Relaxed structures: Pm-3m TaIr3(100) on Fm-3m Cu(100)

4 cells of TaIr3(100) on 9 of Cu(100), with [001] along [011]; the film is strained by −2.6% and −2.6% in the plane and +1.9% along its normal. The learned potential PET-MAD placed the film on the substrate, for up to three pairs of terminations. DFT then relaxed up to 6 Å on each side of the interface, with the rest of the substrate held and the rest of the film rigid, and the same atoms of each slab alone.

The interface (63 Cu, 36 Ir and 12 Ta atoms), relaxed in r2SCAN+rVV10:
111
Lattice="7.5718 0 0 0 7.5718 0 0 0 35.84" pbc="T T F"
Cu 0 2.523 6.635
Cu 2.524 2.523 6.635
Cu 5.048 2.523 6.635
Cu 0 5.047 6.635
Cu 2.524 5.047 6.635
Cu 5.048 5.047 6.635
Cu 0 7.57 6.635
Cu 2.524 7.57 6.635
Cu 5.048 7.57 6.635
Cu 1.261 1.261 8.353
Cu 3.785 1.261 8.353
Cu 6.309 1.261 8.353
Cu 1.261 3.784 8.353
Cu 3.785 3.784 8.353
Cu 6.309 3.784 8.353
Cu 1.261 6.308 8.353
Cu 3.785 6.308 8.353
Cu 6.309 6.308 8.353
Cu 0.001 0.001 10.131
Cu 2.525 0.001 10.131
Cu 5.048 0.001 10.131
Cu 0.001 2.525 10.131
Cu 2.525 2.525 10.131
Cu 5.048 2.525 10.131
Cu 0.001 5.049 10.131
Cu 2.525 5.049 10.131
Cu 5.048 5.049 10.131
Cu 1.262 1.262 11.885
Cu 3.786 1.262 11.885
Cu 6.31 1.262 11.885
Cu 1.262 3.786 11.885
Cu 3.786 3.786 11.885
Cu 6.31 3.786 11.885
Cu 1.262 6.31 11.885
Cu 3.786 6.31 11.885
Cu 6.31 6.31 11.885
Cu 0.012 2.524 13.649
Cu 2.512 2.524 13.649
Cu 5.048 5.059 13.649
Cu 5.048 7.56 13.649
Cu 5.048 2.524 13.659
Cu 0.005 5.053 13.66
Cu 2.519 5.053 13.661
Cu 0.005 7.567 13.66
Cu 2.519 7.567 13.66
Cu 3.753 1.23 15.377
Cu 6.342 1.229 15.376
Cu 3.754 3.818 15.378
Cu 6.342 3.818 15.378
Cu 1.262 6.311 15.377
Cu 1.262 1.313 15.479
Cu 1.262 3.737 15.48
Cu 3.836 6.309 15.48
Cu 6.259 6.309 15.479
Cu 5.049 2.52 16.902
Cu 0.031 5.08 17.161
Cu 2.493 5.08 17.161
Cu 0.03 7.543 17.16
Cu 2.493 7.543 17.16
Cu 5.047 0.171 17.346
Cu 2.699 2.525 17.348
Cu 7.399 2.526 17.347
Cu 5.048 4.871 17.35
Ir 3.182 0.66 19.438
Ir 6.913 0.66 19.438
Ta 5.047 2.526 19.427
Ir 3.181 4.392 19.439
Ir 6.913 4.391 19.438
Ta 1.262 6.312 19.368
Ta 1.261 2.526 19.489
Ta 5.047 6.311 19.489
Ir 1.261 0.625 21.363
Ir 5.047 0.638 21.419
Ir 3.16 2.526 21.419
Ir 6.935 2.526 21.419
Ir 1.261 4.426 21.363
Ir 5.047 4.413 21.419
Ir 3.147 6.312 21.363
Ir 6.948 6.312 21.363
Ir 3.15 0.629 23.39
Ir 6.944 0.629 23.39
Ta 1.261 2.526 23.396
Ta 5.047 2.526 23.415
Ir 3.151 4.423 23.39
Ir 6.944 4.423 23.39
Ta 1.261 6.311 23.41
Ta 5.047 6.312 23.396
Ir 1.261 0.632 25.366
Ir 5.047 0.632 25.366
Ir 3.154 2.526 25.364
Ir 6.94 2.526 25.364
Ir 1.261 4.418 25.366
Ir 5.047 4.418 25.366
Ir 3.154 6.312 25.364
Ir 6.94 6.312 25.364
Ir 3.154 0.632 27.362
Ir 6.939 0.632 27.362
Ta 1.261 2.526 27.392
Ta 5.047 2.526 27.392
Ir 3.154 4.418 27.362
Ir 6.939 4.418 27.362
Ta 1.261 6.311 27.392
Ta 5.047 6.311 27.392
Ir 1.264 0.633 29.242
Ir 5.05 0.633 29.242
Ir 3.157 2.525 29.243
Ir 6.943 2.525 29.243
Ir 1.264 4.419 29.242
Ir 5.05 4.419 29.242
Ir 3.157 6.311 29.243
Ir 6.943 6.311 29.243

The strained slab of Pm-3m TaIr3(100) alone (36 Ir and 12 Ta atoms), relaxed in r2SCAN+rVV10:
48
Lattice="7.5718 0 0 0 7.5718 0 0 0 23.04" pbc="T T F"
Ta 1.261 2.527 6.579
Ta 5.047 2.527 6.579
Ta 1.261 6.313 6.579
Ta 5.047 6.313 6.579
Ir 3.154 0.634 6.655
Ir 6.94 0.634 6.655
Ir 3.154 4.42 6.655
Ir 6.94 4.42 6.655
Ir 1.261 0.634 8.569
Ir 5.047 0.634 8.569
Ir 3.154 2.527 8.569
Ir 6.94 2.527 8.569
Ir 1.261 4.42 8.569
Ir 5.047 4.42 8.569
Ir 3.154 6.313 8.569
Ir 6.94 6.313 8.569
Ir 3.154 0.634 10.575
Ir 6.94 0.634 10.575
Ta 1.261 2.527 10.555
Ta 5.047 2.527 10.555
Ir 3.154 4.42 10.575
Ir 6.94 4.42 10.575
Ta 1.261 6.313 10.555
Ta 5.047 6.313 10.555
Ir 1.261 0.633 12.538
Ir 5.047 0.633 12.538
Ir 3.154 2.528 12.537
Ir 6.94 2.528 12.537
Ir 1.261 4.419 12.538
Ir 5.047 4.419 12.538
Ir 3.154 6.314 12.537
Ir 6.94 6.314 12.537
Ir 3.154 0.634 14.534
Ir 6.939 0.634 14.534
Ir 3.154 4.42 14.534
Ir 6.939 4.42 14.534
Ta 1.261 2.527 14.565
Ta 5.047 2.527 14.565
Ta 1.261 6.313 14.565
Ta 5.047 6.313 14.565
Ir 1.264 0.635 16.415
Ir 5.05 0.635 16.415
Ir 3.157 2.526 16.416
Ir 6.943 2.526 16.416
Ir 1.264 4.421 16.415
Ir 5.05 4.421 16.415
Ir 3.157 6.312 16.416
Ir 6.943 6.312 16.416

The interface (63 Cu, 36 Ir and 12 Ta atoms), relaxed in r2SCAN+rVV10:
111
Lattice="7.5718 0 0 0 7.5718 0 0 0 35.84" pbc="T T F"
Cu 0 2.523 6.667
Cu 2.524 2.523 6.667
Cu 5.048 2.523 6.667
Cu 0 5.047 6.667
Cu 2.524 5.047 6.667
Cu 5.048 5.047 6.667
Cu 0 7.57 6.667
Cu 2.524 7.57 6.667
Cu 5.048 7.57 6.667
Cu 1.261 1.261 8.385
Cu 3.785 1.261 8.385
Cu 6.309 1.261 8.385
Cu 1.261 3.784 8.385
Cu 3.785 3.784 8.385
Cu 6.309 3.784 8.385
Cu 1.261 6.308 8.385
Cu 3.785 6.308 8.385
Cu 6.309 6.308 8.385
Cu 0.001 0.001 10.163
Cu 2.525 0.001 10.163
Cu 5.048 0.001 10.163
Cu 0.001 2.525 10.163
Cu 2.525 2.525 10.163
Cu 5.048 2.525 10.163
Cu 0.001 5.049 10.163
Cu 2.525 5.049 10.163
Cu 5.048 5.049 10.163
Cu 1.262 1.262 11.917
Cu 3.786 1.262 11.917
Cu 6.31 1.262 11.917
Cu 1.262 3.786 11.917
Cu 3.786 3.786 11.917
Cu 6.31 3.786 11.917
Cu 1.262 6.31 11.917
Cu 3.786 6.31 11.917
Cu 6.31 6.31 11.917
Cu 2.522 0 13.684
Cu 0.003 2.533 13.698
Cu 2.523 2.524 13.685
Cu 5.051 2.53 13.69
Cu 0 5.049 13.705
Cu 2.524 5.049 13.705
Cu 5.06 5.049 13.701
Cu 0.003 7.565 13.699
Cu 5.05 7.568 13.691
Cu 6.303 1.267 15.396
Cu 3.812 3.763 15.435
Cu 3.808 6.336 15.439
Cu 1.296 1.262 15.467
Cu 3.753 1.262 15.471
Cu 1.249 3.775 15.465
Cu 6.322 3.824 15.514
Cu 1.25 6.322 15.469
Cu 6.32 6.278 15.512
Cu 2.575 5.041 17.06
Cu 5.068 0.043 17.177
Cu 7.538 0.06 17.167
Cu 5.069 2.492 17.178
Cu 7.545 2.475 17.171
Cu 2.523 2.582 17.302
Cu 4.969 5.054 17.316
Cu 2.516 7.506 17.32
Cu 0.143 5.059 17.438
Ir 6.192 1.284 19.285
Ir 2.375 1.283 19.437
Ir 0.509 3.213 19.435
Ir 4.255 3.228 19.391
Ir 0.508 6.929 19.438
Ir 4.256 6.915 19.397
Ir 2.36 5.074 19.466
Ir 6.186 5.072 19.471
Ir 0.491 1.286 21.347
Ir 4.28 1.286 21.316
Ta 2.386 3.188 21.306
Ta 6.168 3.164 21.25
Ta 2.386 6.955 21.311
Ta 6.168 6.979 21.255
Ir 0.493 5.072 21.415
Ir 4.273 5.071 21.389
Ir 2.386 1.286 23.344
Ir 6.169 1.286 23.337
Ir 4.28 3.173 23.344
Ir 6.167 5.071 23.348
Ir 4.28 6.971 23.345
Ir 0.489 3.174 23.35
Ir 2.386 5.071 23.362
Ir 0.489 6.969 23.351
Ir 0.49 1.286 25.324
Ir 4.276 1.286 25.324
Ta 2.385 3.179 25.287
Ta 6.171 3.179 25.287
Ir 0.49 5.072 25.324
Ir 4.276 5.072 25.324
Ta 2.385 6.965 25.287
Ta 6.171 6.965 25.287
Ir 2.386 1.284 27.307
Ir 6.172 1.284 27.307
Ir 0.492 3.179 27.307
Ir 4.279 3.179 27.307
Ir 2.386 5.069 27.307
Ir 6.172 5.069 27.307
Ir 0.492 6.965 27.307
Ir 4.279 6.965 27.307
Ir 0.494 1.282 29.235
Ir 4.28 1.282 29.235
Ir 0.494 5.068 29.235
Ir 4.28 5.068 29.235
Ta 2.389 3.178 29.27
Ta 6.175 3.178 29.27
Ta 2.389 6.964 29.27
Ta 6.175 6.964 29.27

The strained slab of Pm-3m TaIr3(100) alone (36 Ir and 12 Ta atoms), relaxed in r2SCAN+rVV10:
48
Lattice="7.5718 0 0 0 7.5718 0 0 0 23.04" pbc="T T F"
Ir 2.399 1.292 6.577
Ir 6.185 1.292 6.577
Ir 0.506 3.185 6.577
Ir 4.292 3.185 6.577
Ir 2.399 5.078 6.577
Ir 6.185 5.078 6.577
Ir 0.507 6.971 6.577
Ir 4.292 6.971 6.577
Ta 2.399 3.185 8.421
Ta 6.185 3.185 8.421
Ta 2.399 6.971 8.421
Ta 6.185 6.971 8.421
Ir 0.506 1.292 8.523
Ir 4.292 1.292 8.523
Ir 0.506 5.078 8.523
Ir 4.292 5.078 8.523
Ir 2.399 1.292 10.486
Ir 6.185 1.292 10.486
Ir 0.506 3.185 10.485
Ir 4.292 3.185 10.485
Ir 2.399 5.078 10.486
Ir 6.185 5.078 10.486
Ir 0.506 6.971 10.485
Ir 4.292 6.971 10.485
Ta 2.4 3.185 12.436
Ta 6.186 3.185 12.436
Ta 2.4 6.971 12.436
Ta 6.186 6.971 12.436
Ir 0.505 1.292 12.473
Ir 4.291 1.292 12.473
Ir 0.505 5.078 12.473
Ir 4.291 5.078 12.473
Ir 2.401 1.29 14.456
Ir 6.187 1.29 14.456
Ir 0.507 3.185 14.455
Ir 4.293 3.185 14.455
Ir 2.401 5.076 14.456
Ir 6.187 5.076 14.456
Ir 0.507 6.971 14.455
Ir 4.293 6.971 14.455
Ir 0.509 1.288 16.384
Ir 4.295 1.288 16.384
Ta 2.404 3.184 16.419
Ta 6.19 3.184 16.419
Ir 0.509 5.074 16.384
Ir 4.295 5.074 16.384
Ta 2.404 6.97 16.419
Ta 6.19 6.97 16.419
